Relaxed structures: In0.25Al0.1875Ga0.5625N/In0.125Ga0.875N on GaN(0001)

Each layer is strained to the substrate's lattice, and an alloy is one quasirandom cell.

A superlattice of the two layers (Al5Ga33In10N48), relaxed in r2SCAN:
96
Lattice="6.364 0 0 -3.182 5.5114 0 0 0 31.9287" pbc="T T T"
N 1.474 0.888 0.646
N 4.915 0.89 0.626
N 3.197 3.806 0.587
N 0.01 3.631 0.863
In 3.2 1.849 1.326
Ga 1.617 4.622 1.348
Al 0.007 1.81 1.371
Ga -1.592 4.616 1.372
N 0.002 1.859 3.312
N -1.478 4.627 3.316
N 1.506 4.639 3.277
N 3.21 1.752 3.417
Al 0.03 3.69 3.92
Ga 1.607 0.922 3.992
Ga 4.781 0.897 4.038
In 3.178 3.7 4.115
N 0.16 3.756 5.809
N 1.698 0.971 5.911
N 4.702 0.819 6.013
N 3.078 3.645 6.225
Ga 3.19 1.807 6.74
In 0.015 1.867 6.704
Al 1.566 4.59 6.705
In -1.513 4.597 6.764
N 1.542 4.589 8.636
N 3.166 1.817 8.736
N -0.01 1.85 8.821
N -1.582 4.591 8.875
Ga 1.566 0.922 9.443
Ga 4.77 0.893 9.384
Ga 3.141 3.686 9.355
Ga 0.01 3.673 9.468
N 4.895 0.881 11.325
N 3.152 3.79 11.3
N 1.446 0.898 11.366
N -0.005 3.625 11.414
Al -0.017 1.826 12.043
In 3.179 1.837 12.028
Ga -1.605 4.601 11.998
Ga 1.572 4.605 12.025
N -1.491 4.618 13.946
N -0.017 1.873 13.989
N 1.462 4.622 13.962
N 3.17 1.745 14.107
Al -0.016 3.693 14.625
Ga 1.578 0.896 14.672
Ga 4.758 0.898 14.684
In 3.17 3.705 14.76
N -0.011 3.776 16.542
N 1.665 0.852 16.615
N 4.679 0.852 16.623
N 3.172 3.652 16.867
In -0.009 1.839 17.366
Ga 3.171 1.785 17.38
Ga -1.58 4.598 17.356
Ga 1.559 4.596 17.357
N -1.669 4.645 19.298
N 1.656 4.645 19.298
N 3.175 1.811 19.366
N -0.005 1.728 19.465
Ga 3.175 3.676 19.977
Ga 1.592 0.896 20.066
Ga 4.76 0.896 20.066
In -0.006 3.692 20.125
N 1.592 0.904 22.028
N 4.767 0.904 22.027
N 3.18 3.673 21.965
N -0.002 3.669 22.221
Ga -0.002 1.806 22.721
Ga 3.18 1.843 22.657
Ga -1.622 4.59 22.715
Ga 1.618 4.591 22.715
N 3.183 1.853 24.605
N 0.001 1.827 24.677
N -1.612 4.594 24.652
N 1.614 4.594 24.652
Ga 1.617 0.918 25.28
Ga 4.75 0.918 25.281
Ga 0.001 3.695 25.267
Ga 3.183 3.666 25.321
N 1.704 0.883 27.204
N 4.67 0.883 27.206
N 0.004 3.796 27.205
N 3.187 3.669 27.276
In 0.006 1.841 27.922
Ga -1.587 4.616 27.898
Ga 1.596 4.614 27.899
Ga 3.187 1.835 27.956
N -1.662 4.661 29.841
N 1.678 4.659 29.841
N 0.011 1.759 30.007
N 3.188 1.843 29.954
Ga 1.584 0.908 30.62
Ga 4.797 0.911 30.609
Ga 3.191 3.717 30.554
In 0.007 3.714 30.677

A superlattice of the two layers (Al5Ga33In10N48), relaxed in r2SCAN:
96
Lattice="6.364 0 0 -3.182 5.5114 0 0 0 31.9287" pbc="T T T"
N 3.212 1.743 0.582
N 1.509 4.633 0.628
N 0.005 1.865 0.714
N -1.475 4.618 0.666
Ga 1.631 0.924 1.29
Ga 4.764 0.902 1.338
Al 0.035 3.698 1.277
In 3.181 3.659 1.411
N 1.728 0.991 3.208
N 0.168 3.767 3.15
N 4.7 0.833 3.316
N 3.088 3.652 3.523
In 0.029 1.865 4.002
Al 1.579 4.602 4.015
Ga 3.204 1.822 4.067
In -1.51 4.615 4.069
N 1.563 4.601 5.945
N 3.182 1.828 6.054
N 0.01 1.858 6.122
N -1.567 4.602 6.18
Ga 4.79 0.904 6.69
Ga 3.159 3.698 6.669
Ga 1.581 0.93 6.757
Ga 0.026 3.682 6.768
N 4.916 0.89 8.624
N 3.174 3.8 8.612
N 1.467 0.905 8.683
N 0.013 3.634 8.718
Al -0.001 1.834 9.349
In 3.205 1.845 9.333
Ga -1.584 4.607 9.319
Ga 1.592 4.617 9.327
N -0.009 1.875 11.29
N -1.473 4.619 11.277
N 1.483 4.635 11.257
N 3.203 1.748 11.411
Al 0.02 3.69 11.928
Ga 1.595 0.917 11.958
Ga 4.776 0.897 12.016
In 3.173 3.704 12.074
N 0.147 3.748 13.824
N 1.684 0.964 13.879
N 4.694 0.816 13.982
N 3.069 3.628 14.18
In 0.005 1.844 14.701
Ga 3.178 1.797 14.712
In -1.543 4.596 14.744
Al 1.576 4.592 14.678
N 1.639 4.644 16.584
N 3.157 1.81 16.72
N -0.015 1.729 16.811
N -1.687 4.639 16.843
Ga 4.746 0.889 17.407
Ga 3.133 3.668 17.374
Ga 1.577 0.916 17.473
In 0.022 3.68 17.52
N 1.568 0.915 19.427
N 4.747 0.898 19.385
N 3.141 3.665 19.358
N -0.02 3.666 19.612
Ga 3.163 1.837 20.043
Ga -0.029 1.804 20.11
Ga -1.647 4.588 20.085
Ga 1.593 4.592 20.107
N 3.169 1.844 21.99
N -1.63 4.586 22.027
N 1.595 4.589 22.04
N -0.02 1.821 22.063
Ga 1.598 0.909 22.66
Ga 4.734 0.911 22.671
Ga -0.019 3.688 22.654
Ga 3.168 3.66 22.7
N 1.688 0.87 24.583
N 4.66 0.872 24.592
N -0.009 3.783 24.598
N 3.174 3.659 24.653
In -0.006 1.825 25.32
Ga 3.172 1.825 25.329
Ga -1.605 4.605 25.284
Ga 1.588 4.603 25.284
N 1.684 4.647 27.229
N -1.683 4.651 27.229
N 3.181 1.832 27.312
N 0.004 1.733 27.41
Ga 1.596 0.902 28.006
Ga 4.771 0.902 27.994
In -0.001 3.705 28.029
Ga 3.185 3.685 27.953
N 4.786 0.907 29.947
N 3.195 3.676 29.941
N 1.598 0.904 29.966
N 0.01 3.662 30.127
Ga 3.199 1.825 30.586
Ga 1.611 4.603 30.64
Ga 0.004 1.81 30.667
Ga -1.588 4.596 30.661
